Relaxed surfaces of C3Ta2Nb2As2 (P-3m1)

Miller indices refer to the conventional cell with roughly a = 3.2 Å, c = 13.3 Å. A slab's termination, or an adsorbate's site, needn't be the most stable one. Unless it was free, the lattice is the bulk crystal's, which may come from another functional.

A (0001) slab (2 As, 3 C, 2 Nb and 2 Ta atoms), relaxed in r2SCAN:
9
Lattice="3.2079 0 0 -1.6039 2.7781 0 0 0 26.3097" pbc="T T F"
As 1.604 0.926 7.39
Nb 0 0 9.426
C 0 1.852 10.597
Ta 1.604 0.926 11.856
C 0 0 13.155
Ta 0 1.852 14.454
C 1.604 0.926 15.713
Nb 0 0 16.884
As 0 1.852 18.92

A (01-11) slab (10 As, 15 C, 10 Nb and 10 Ta atoms), relaxed in r2SCAN:
45
Lattice="3.2079 0 0 -1.6039 13.7758 0 0 0 30.7392" pbc="T T F"
As 0 9.939 5.72
Nb 1.604 10.807 7.678
C 0 11.959 8.506
As 1.604 8.893 9.363
Ta 1.604 13.158 9.473
C 1.604 0.797 10.009
Nb 0 10.78 10.547
Ta 0 2.059 10.83
C 1.604 3.527 11.285
C 1.604 12.114 11.281
Nb 0 4.791 11.982
Ta 0 13.462 12.07
As 1.604 6.882 12.258
As 0 9.136 12.53
C 0 1.172 12.699
Nb 1.604 11.207 13.296
Ta 1.604 2.643 13.42
C 0 4.082 13.991
C 0 12.539 14.051
Ta 0 0.197 14.702
Nb 1.604 5.434 14.673
As 0 7.495 15.223
C 1.604 1.681 15.37
As 1.604 9.642 15.516
Ta 0 3.164 16.037
Nb 0 11.704 16.066
C 1.604 4.599 16.688
C 1.604 13.055 16.749
Ta 1.604 0.718 17.319
Nb 0 5.93 17.443
C 0 2.189 18.04
As 1.604 8.001 18.209
As 0 10.255 18.481
Ta 1.604 3.675 18.669
Nb 1.604 12.346 18.757
C 0 5.023 19.459
C 0 13.61 19.454
Ta 0 1.302 19.909
Nb 1.604 6.357 20.193
C 1.604 2.564 20.73
Ta 0 3.979 21.266
As 0 8.244 21.376
C 1.604 5.178 22.233
Nb 0 6.33 23.062
As 1.604 7.198 25.019

A (01-11) slab (14 As, 21 C, 14 Nb and 14 Ta atoms), relaxed in r2SCAN:
63
Lattice="3.2079 0 0 -1.6039 13.7758 0 0 0 36.1813" pbc="T T F"
As 0.001 10.051 5.675
Nb 1.604 10.908 7.636
C 0.001 12.052 8.476
As 1.604 8.978 9.298
Ta 1.604 13.24 9.452
C 1.605 0.871 9.997
Nb 0.001 10.852 10.512
Ta 0.001 2.121 10.831
C 1.604 3.586 11.292
C 1.604 12.185 11.254
Nb 0.001 4.845 11.989
Ta 0.001 13.535 12.049
As 1.605 6.935 12.276
As 0 9.199 12.465
C 0.001 1.234 12.699
Nb 1.605 11.284 13.266
Ta 1.604 2.684 13.433
C 0 4.111 13.977
C 0.001 12.608 14.044
Ta 0.001 0.259 14.687
Nb 1.604 5.458 14.653
As 0.001 7.53 15.174
C 1.604 1.715 15.417
As 1.603 9.692 15.395
Ta 0 3.222 16.035
Nb 0 11.774 16.07
C 1.604 4.615 16.712
C 1.604 13.125 16.741
Nb 0 5.975 17.347
Ta 1.604 0.758 17.431
As 1.604 8.052 17.967
C 0 2.241 18.091
As 0 10.206 18.214
Ta 1.604 3.724 18.75
Nb 1.604 12.283 18.834
C 0 5.133 19.44
C 0 13.643 19.47
Ta 0 1.26 20.147
Nb 1.604 6.484 20.111
C 1.603 2.767 20.764
As 0.001 8.566 20.786
As 1.603 10.728 21.007
Ta -0.001 4.222 21.494
Nb 0 12.799 21.528
C 1.603 5.65 22.138
C 0 0.371 22.204
Ta 1.603 1.798 22.748
Nb -0.001 6.974 22.915
C -0.001 3.248 23.482
As 1.604 9.059 23.717
As -0.001 11.323 23.905
Ta 1.603 4.723 24.133
Nb 1.603 13.413 24.192
C 1.603 0.895 24.889
C -0.001 6.073 24.927
Ta -0.001 2.361 25.35
Nb 1.603 7.406 25.67
C 1.603 3.611 26.185
Ta -0.001 5.017 26.73
As 0 9.279 26.884
C 1.603 6.206 27.706
Nb -0.001 7.35 28.546
As 1.603 8.207 30.507

A (10-10) slab (10 As, 15 C, 10 Nb and 10 Ta atoms), relaxed in r2SCAN:
45
Lattice="3.2079 0 0 0 13.4928 0 0 0 33.4207" pbc="T T F"
As 0 9.972 6.168
Nb 1.604 10.405 8.264
C 0 11.356 9.324
As 1.604 8.203 9.516
Ta 1.604 12.34 10.497
Nb 0 9.806 11.061
C 0 0.136 11.292
C 1.604 10.966 12.068
Ta 1.604 1.234 12.326
As 0 7.833 12.802
C 0 2.581 13.042
Ta 0 12.155 13.096
Nb 1.604 9.722 13.844
C 1.604 0.001 13.995
Nb 1.604 3.704 13.965
As 0 5.784 14.455
C 0 10.87 14.889
Ta 0 1.333 14.966
C 1.604 2.617 15.817
As 1.604 7.736 15.788
Ta 1.604 12.169 15.8
C 0 0 16.71
Nb 0 9.679 16.669
Nb 0 3.814 16.752
Ta 1.604 1.323 17.62
As 1.604 5.757 17.633
C 1.604 10.875 17.604
C 0 2.622 18.531
Ta 0 12.16 18.455
As 0 7.709 18.966
C 1.604 -0.001 19.426
Nb 1.604 9.789 19.456
Nb 1.604 3.771 19.577
Ta 0 1.338 20.324
C 0 10.912 20.379
As 0 5.659 20.619
Ta 1.604 12.259 21.095
C 1.604 2.527 21.353
C 0 13.356 22.128
Nb 0 3.687 22.36
Ta 1.604 1.153 22.924
As 1.604 5.29 23.905
C 0 2.137 24.096
Nb 1.604 3.088 25.156
As 0 3.52 27.253

A (10-10) slab (14 As, 21 C, 14 Nb and 14 Ta atoms), relaxed in r2SCAN:
63
Lattice="3.2079 0 0 0 13.4928 0 0 0 38.9769" pbc="T T F"
As 0 9.78 6.173
Nb 1.604 10.238 8.265
C 0 11.201 9.314
As 1.604 8.05 9.546
Ta 1.604 12.185 10.485
Nb 0 9.676 11.067
C 0 13.474 11.271
C 1.604 10.826 12.086
Ta 1.604 1.066 12.297
As 0 7.744 12.823
C 0 2.417 13.007
Ta 0 12.027 13.094
Nb 1.604 3.562 13.888
Nb 1.604 9.62 13.883
C 1.604 13.36 13.996
As 0 5.634 14.347
C 0 10.781 14.928
Ta 0 1.188 14.95
C 1.604 2.495 15.736
As 1.604 7.704 15.792
Ta 1.604 12.078 15.831
Nb 0 3.704 16.648
Nb 0 9.626 16.788
C 0 13.399 16.757
As 1.604 5.672 17.395
Ta 1.604 1.277 17.61
C 1.604 10.862 17.688
C 0 2.558 18.49
Ta 0 12.126 18.611
As 0 7.755 18.7
Nb 1.604 3.789 19.405
C 1.604 0 19.488
Nb 1.604 9.704 19.571
As 0 5.738 20.277
Ta 0 1.367 20.366
C 0 10.935 20.487
C 1.604 2.631 21.289
Ta 1.604 12.215 21.367
As 1.604 7.82 21.582
C 0 0.094 22.219
Nb 0 3.867 22.189
Nb 0 9.789 22.329
Ta 1.604 1.414 23.145
As 1.604 5.788 23.184
C 1.604 10.998 23.241
C 0 2.712 24.049
Ta 0 12.304 24.027
As 0 7.858 24.63
C 1.604 0.133 24.981
Nb 1.604 3.872 25.094
Nb 1.604 9.931 25.089
Ta 0 1.465 25.883
C 0 11.076 25.97
As 0 5.749 26.154
Ta 1.604 12.427 26.68
C 1.604 2.667 26.891
C 0 0.018 27.706
Nb 0 3.817 27.91
Ta 1.604 1.308 28.492
As 1.604 5.443 29.431
C 0 2.292 29.663
Nb 1.604 3.254 30.711
As 0 3.713 32.804

A (01-13) slab (10 As, 15 C, 10 Nb and 10 Ta atoms), relaxed in r2SCAN with the first 13 atoms held:
45
Lattice="3.2079 0 0 -1.6039 15.8593 0 0 0 25.1452" pbc="T T F"
As 1.604 5.34 10.362
Nb 0 3.186 10.604
Nb 0 11.213 12.177
C 1.604 12.712 12.34
As 1.604 9.059 12.419
Ta 0 14.262 12.471
C 0 0 12.573
Ta 1.604 1.598 12.674
As 0 6.8 12.726
C 0 3.147 12.806
Nb 1.604 4.646 12.968
Nb 1.604 12.673 14.541
As 0 10.519 14.783
As 1.604 6.887 5.993
Nb 0.001 8.59 7.282
C 1.605 10.004 7.527
As 0.001 3.759 7.825
Ta 0.001 11.506 7.921
C 1.605 13.041 7.872
C 0.001 0.213 8.085
Ta 0.001 14.537 8.169
Nb 1.604 1.659 8.301
As 0.001 7.583 9.597
Nb 1.605 9.743 9.87
C 0.001 11.262 9.978
Ta 1.605 12.803 10.184
C 0 14.409 10.234
Ta 0 0.168 10.387
C 1.604 1.701 10.435
C 0 14.158 14.71
Ta 1.604 15.692 14.758
C 1.603 1.45 14.911
Ta -0.001 3.057 14.961
C 1.603 4.597 15.167
Nb -0.001 6.116 15.276
As 1.603 8.276 15.548
Nb -0.001 14.2 16.844
Ta 1.603 1.322 16.976
C 1.603 15.647 17.06
Ta 1.603 4.353 17.225
C -0.001 2.818 17.273
As 1.603 12.1 17.32
C -0.001 5.855 17.618
Nb 1.603 7.269 17.864
As 0 8.972 19.152

A (01-12) slab (10 As, 15 C, 10 Nb and 10 Ta atoms), relaxed in r2SCAN with the first 17 atoms held:
45
Lattice="3.2079 0 0 0 14.592 0 0 0 27.681" pbc="T T F"
Ta 0 2.618 11.631
C 1.604 4.126 12.011
Nb 0 5.579 12.415
As 1.604 7.743 12.525
As 0 10.022 12.588
Nb 1.604 12.187 12.698
C 0 13.64 13.101
Ta 1.604 0.556 13.481
C 0 2.116 13.841
Ta 1.604 3.676 14.2
C 0 5.183 14.58
Nb 1.604 6.636 14.983
As 0 8.801 15.093
As 1.604 11.08 15.156
Nb 0 13.245 15.267
C 1.604 0.106 15.67
Ta 0 1.613 16.05
As 0 8.968 5.858
Nb 1.604 10.387 7.441
C 0 11.739 7.932
Ta 1.604 13.161 8.541
C 0 0.089 8.729
Ta 1.604 1.52 9.253
C 0 3.058 9.407
As 1.604 8.998 9.554
As 0 6.565 9.756
Nb 1.604 4.447 9.88
Nb 0 11.097 10.178
C 1.604 12.585 10.529
Ta 0 14.083 10.981
C 1.604 1.052 11.287
C 1.604 3.179 16.394
Ta 0 4.74 16.701
C 1.604 6.239 17.152
Nb 0 7.726 17.503
Nb 1.604 14.376 17.801
As 0 12.258 17.926
As 1.604 9.825 18.127
C 0 1.173 18.274
Ta 1.604 2.711 18.428
C 0 4.143 18.952
Ta 1.604 5.663 19.14
C 0 7.085 19.749
Nb 1.604 8.437 20.24
As 0 9.855 21.823
